Relaxed structures from a DFT study of EtOH adsorbed on Si0.5Ge0.5(100)-(2×1), with one H on each dimer atom

They can include metastable forms and reference structures, such as a clean host or a free molecule. Learned potentials proposed many of the starting structures, and made any amorphous part.

A slab (C2Ge28H30OSi28), relaxed in r2SCAN+rVV10 with the first 32 atoms held:
89
Lattice="11.0667 0 0 0 11.0667 0 0 0 32" pbc="T T F"
H 3.598 0.842 5.015
H 9.121 0.841 5.006
H 4.704 1.916 5.021
H 10.257 1.954 5.036
H 0.807 3.582 5.037
H 6.372 3.599 5.017
H 1.93 4.685 5.029
H 7.483 4.721 5.046
H 9.133 6.326 5.044
H 3.584 6.371 5
H 4.724 7.489 5.036
H 10.237 7.505 5.044
H 0.831 9.102 5.049
H 6.342 9.119 5.042
H 1.928 10.234 5.017
H 7.467 10.225 5.018
Ge 2.767 0 5.959
Ge 8.3 0 5.959
Si 0 2.767 5.959
Ge 5.533 2.767 5.959
Ge 2.767 5.533 5.959
Si 8.3 5.533 5.959
Si 0 8.3 5.959
Si 5.533 8.3 5.959
Si 1.383 1.383 7.343
Ge 6.917 1.383 7.343
Si 4.15 4.15 7.343
Ge 9.683 4.15 7.343
Si 1.383 6.917 7.343
Si 6.917 6.917 7.343
Ge 4.15 9.683 7.343
Ge 9.683 9.683 7.343
Si 2.725 2.806 8.674
Si 0.05 5.513 8.703
Ge 5.535 5.533 8.72
Ge 2.753 8.278 8.741
Si 8.259 8.304 8.689
Si 5.551 11.046 8.715
Ge 11.063 0.046 8.761
Ge 8.333 2.739 8.787
Ge 4.12 1.385 9.983
Ge 9.666 6.901 9.986
Si 1.366 4.125 10.134
Si 6.932 4.16 10.059
Si 1.392 9.7 10.055
Si 9.712 1.394 10.232
Ge 4.164 6.919 10.219
Ge 6.914 9.672 10.171
Si 2.768 11.057 11.348
Ge 5.542 2.766 11.367
Si 8.281 5.541 11.353
Ge 11.044 8.332 11.367
Si 0.034 2.76 11.579
Ge 2.729 5.49 11.609
Si 5.542 8.309 11.633
Ge 8.342 11.06 11.653
Si 1.458 1.283 12.817
Ge 9.628 4.232 12.849
Si 6.989 6.837 12.836
Si 4.084 9.776 12.825
Ge 4.227 4.076 12.937
Ge 1.288 6.986 12.917
Si 9.785 9.616 12.934
Ge 6.832 1.438 12.951
Si 4.983 0.46 14.104
Ge 3.252 2.183 14.137
Si 6.063 5.08 14.106
Si 10.534 6.04 14.127
Ge 8.808 7.766 14.11
Ge 2.276 8.871 14.112
Si 0.526 10.586 14.076
Ge 7.772 3.329 14.165
O 8.327 0.027 15.433
H 7.774 10.304 15.433
H 5.305 0.031 15.498
H 5.714 5.501 15.496
H 10.867 5.649 15.529
H 0.234 10.997 15.478
H 2.826 2.521 15.575
H 8.181 3.024 15.614
H 8.371 8.111 15.55
H 2.682 8.527 15.556
H 9.398 1.129 16.733
C 8.753 0.25 16.779
H 9.368 10.475 17.123
H 6.992 1.334 17.38
C 7.588 0.484 17.715
H 6.938 10.672 17.756
H 7.944 0.684 18.728

A slab (C2Ge28H30OSi28), relaxed in r2SCAN+rVV10 with the first 32 atoms held:
89
Lattice="11.0667 0 0 0 11.0667 0 0 0 32" pbc="T T F"
H 3.598 0.842 5.015
H 9.121 0.841 5.006
H 4.704 1.916 5.021
H 10.257 1.954 5.036
H 0.807 3.582 5.037
H 6.372 3.599 5.017
H 1.93 4.685 5.029
H 7.483 4.721 5.046
H 9.133 6.326 5.044
H 3.584 6.371 5
H 4.724 7.489 5.036
H 10.237 7.505 5.044
H 0.831 9.102 5.049
H 6.342 9.119 5.042
H 1.928 10.234 5.017
H 7.467 10.225 5.018
Ge 2.767 0 5.959
Ge 8.3 0 5.959
Si 0 2.767 5.959
Ge 5.533 2.767 5.959
Ge 2.767 5.533 5.959
Si 8.3 5.533 5.959
Si 0 8.3 5.959
Si 5.533 8.3 5.959
Si 1.383 1.383 7.343
Ge 6.917 1.383 7.343
Si 4.15 4.15 7.343
Ge 9.683 4.15 7.343
Si 1.383 6.917 7.343
Si 6.917 6.917 7.343
Ge 4.15 9.683 7.343
Ge 9.683 9.683 7.343
Si 2.724 2.806 8.674
Si 0.05 5.513 8.703
Ge 5.534 5.533 8.72
Ge 2.752 8.279 8.742
Si 8.259 8.304 8.688
Si 5.551 11.047 8.714
Ge 11.064 0.045 8.761
Ge 8.333 2.738 8.787
Ge 4.119 1.385 9.983
Ge 9.667 6.903 9.986
Si 1.365 4.126 10.133
Si 6.932 4.16 10.057
Si 1.392 9.7 10.058
Si 9.713 1.394 10.232
Ge 4.163 6.92 10.219
Ge 6.913 9.674 10.171
Si 8.281 5.541 11.348
Ge 5.539 2.77 11.364
Ge 11.041 8.335 11.371
Si 2.769 11.057 11.352
Si 0.035 2.76 11.579
Ge 2.727 5.492 11.609
Si 5.543 8.309 11.632
Ge 8.344 11.06 11.653
Si 1.458 1.282 12.82
Ge 9.63 4.235 12.845
Si 6.991 6.838 12.83
Si 4.085 9.774 12.829
Ge 6.835 1.445 12.943
Ge 4.226 4.079 12.936
Ge 1.286 6.988 12.918
Si 9.781 9.614 12.941
Si 4.987 0.465 14.099
Ge 3.253 2.186 14.139
Si 6.062 5.086 14.1
Si 10.53 6.042 14.125
Ge 8.802 7.767 14.115
Ge 2.274 8.872 14.115
Si 0.523 10.587 14.081
Ge 7.77 3.337 14.158
O 8.38 0.028 15.445
H 5.329 0.04 15.495
H 5.716 5.505 15.492
H 10.866 5.645 15.525
H 8.357 8.097 15.549
H 7.6 10.529 15.475
H 0.229 10.999 15.483
H 2.832 2.521 15.579
H 8.176 3.04 15.609
H 2.68 8.527 15.559
H 9.545 1.082 16.703
C 8.662 0.445 16.782
H 7.841 1.066 17.162
H 9.755 9.74 17.337
C 8.922 10.341 17.705
H 8.042 9.697 17.774
H 9.161 10.69 18.711

A slab (C2Ge28H30OSi28), relaxed in r2SCAN+rVV10 with the first 32 atoms held:
89
Lattice="11.0667 0 0 0 11.0667 0 0 0 32" pbc="T T F"
H 3.598 0.842 5.015
H 9.121 0.841 5.006
H 4.704 1.916 5.021
H 10.257 1.954 5.036
H 0.807 3.582 5.037
H 6.372 3.599 5.017
H 1.93 4.685 5.029
H 7.483 4.721 5.046
H 9.133 6.326 5.044
H 3.584 6.371 5
H 4.724 7.489 5.036
H 10.237 7.505 5.044
H 0.831 9.102 5.049
H 6.342 9.119 5.042
H 1.928 10.234 5.017
H 7.467 10.225 5.018
Ge 2.767 0 5.959
Ge 8.3 0 5.959
Si 0 2.767 5.959
Ge 5.533 2.767 5.959
Ge 2.767 5.533 5.959
Si 8.3 5.533 5.959
Si 0 8.3 5.959
Si 5.533 8.3 5.959
Si 1.383 1.383 7.343
Ge 6.917 1.383 7.343
Si 4.15 4.15 7.343
Ge 9.683 4.15 7.343
Si 1.383 6.917 7.343
Si 6.917 6.917 7.343
Ge 4.15 9.683 7.343
Ge 9.683 9.683 7.343
Si 2.725 2.807 8.675
Si 0.051 5.513 8.703
Ge 5.532 5.534 8.721
Ge 2.753 8.278 8.742
Si 8.258 8.303 8.688
Si 5.55 11.046 8.714
Ge 11.065 0.044 8.76
Ge 8.333 2.74 8.786
Ge 4.119 1.383 9.984
Ge 9.667 6.901 9.986
Si 1.373 4.132 10.137
Si 6.932 4.161 10.057
Si 1.393 9.698 10.057
Si 9.715 1.398 10.227
Ge 4.159 6.917 10.224
Ge 6.905 9.665 10.169
Ge 5.531 2.778 11.364
Si 8.278 5.544 11.35
Ge 11.06 8.316 11.368
Si 2.769 11.055 11.353
Si 0.038 2.767 11.574
Ge 2.729 5.494 11.629
Si 5.534 8.304 11.64
Ge 8.341 11.057 11.633
Si 1.456 1.287 12.816
Ge 9.633 4.24 12.841
Si 6.988 6.836 12.84
Si 4.077 9.773 12.838
Ge 6.831 1.438 12.925
Ge 1.29 6.985 12.95
Si 9.782 9.608 12.906
Ge 4.233 4.083 12.955
Si 5.001 0.451 14.106
Ge 3.266 2.171 14.13
Si 6.076 5.073 14.115
Si 10.512 6.053 14.131
Ge 8.792 7.787 14.114
Ge 2.261 8.881 14.131
Si 0.508 10.595 14.068
Ge 7.784 3.322 14.15
H 5.345 0.044 15.501
H 2.275 4.733 15.481
H 5.769 5.483 15.514
O 2.772 5.559 15.482
H 10.816 5.64 15.532
H 8.367 8.155 15.545
H 0.16 11.014 15.459
H 2.83 2.505 15.575
H 8.199 2.978 15.592
H 2.661 8.575 15.583
C 3.186 5.811 16.826
H 3.805 6.709 16.77
H 3.826 4.993 17.182
H 1.393 6.851 17.413
H 1.388 5.127 17.808
C 2.013 6.022 17.758
H 2.361 6.244 18.769

A slab (C2Ge28H30OSi28), relaxed in r2SCAN+rVV10 with the first 32 atoms held:
89
Lattice="11.0667 0 0 0 11.0667 0 0 0 32" pbc="T T F"
H 3.598 0.842 5.015
H 9.121 0.841 5.006
H 4.704 1.916 5.021
H 10.257 1.954 5.036
H 0.807 3.582 5.037
H 6.372 3.599 5.017
H 1.93 4.685 5.029
H 7.483 4.721 5.046
H 9.133 6.326 5.044
H 3.584 6.371 5
H 4.724 7.489 5.036
H 10.237 7.505 5.044
H 0.831 9.102 5.049
H 6.342 9.119 5.042
H 1.928 10.234 5.017
H 7.467 10.225 5.018
Ge 2.767 0 5.959
Ge 8.3 0 5.959
Si 0 2.767 5.959
Ge 5.533 2.767 5.959
Ge 2.767 5.533 5.959
Si 8.3 5.533 5.959
Si 0 8.3 5.959
Si 5.533 8.3 5.959
Si 1.383 1.383 7.343
Ge 6.917 1.383 7.343
Si 4.15 4.15 7.343
Ge 9.683 4.15 7.343
Si 1.383 6.917 7.343
Si 6.917 6.917 7.343
Ge 4.15 9.683 7.343
Ge 9.683 9.683 7.343
Si 2.724 2.806 8.673
Si 0.049 5.514 8.704
Ge 5.533 5.535 8.719
Ge 2.751 8.279 8.743
Si 8.259 8.303 8.689
Si 5.553 11.046 8.715
Ge 11.065 0.044 8.761
Ge 8.334 2.737 8.787
Ge 4.117 1.382 9.98
Ge 9.669 6.905 9.99
Si 1.365 4.126 10.133
Si 6.935 4.163 10.054
Si 1.391 9.698 10.061
Si 9.713 1.391 10.232
Ge 4.164 6.922 10.22
Ge 6.914 9.67 10.171
Ge 5.528 2.782 11.355
Si 8.282 5.542 11.351
Ge 11.037 8.341 11.379
Si 2.771 11.054 11.353
Si 0.036 2.757 11.576
Ge 2.724 5.496 11.608
Si 5.544 8.307 11.636
Ge 8.346 11.053 11.651
Si 1.458 1.281 12.818
Ge 9.636 4.234 12.844
Si 6.995 6.839 12.835
Si 4.086 9.772 12.834
Ge 6.823 1.445 12.915
Ge 4.219 4.082 12.938
Ge 1.284 6.988 12.919
Si 9.773 9.613 12.957
Si 4.988 0.466 14.098
Ge 3.252 2.184 14.136
Ge 7.767 3.337 14.142
Si 6.057 5.086 14.1
Si 10.527 6.042 14.128
Ge 8.798 7.766 14.13
Ge 2.272 8.872 14.117
Si 0.524 10.59 14.083
H 5.343 0.066 15.495
H 7.713 0.583 15.541
H 5.718 5.494 15.496
H 10.872 5.636 15.523
H 0.246 11.013 15.485
O 8.424 10.998 15.516
H 2.829 2.522 15.575
H 8.16 3.003 15.594
H 8.354 8.07 15.566
H 2.679 8.527 15.561
H 9.571 9.94 16.785
C 8.726 10.627 16.861
H 9.923 1.299 17.288
H 7.886 10.069 17.295
C 9.082 0.755 17.721
H 8.236 1.442 17.803
H 9.353 0.435 18.729
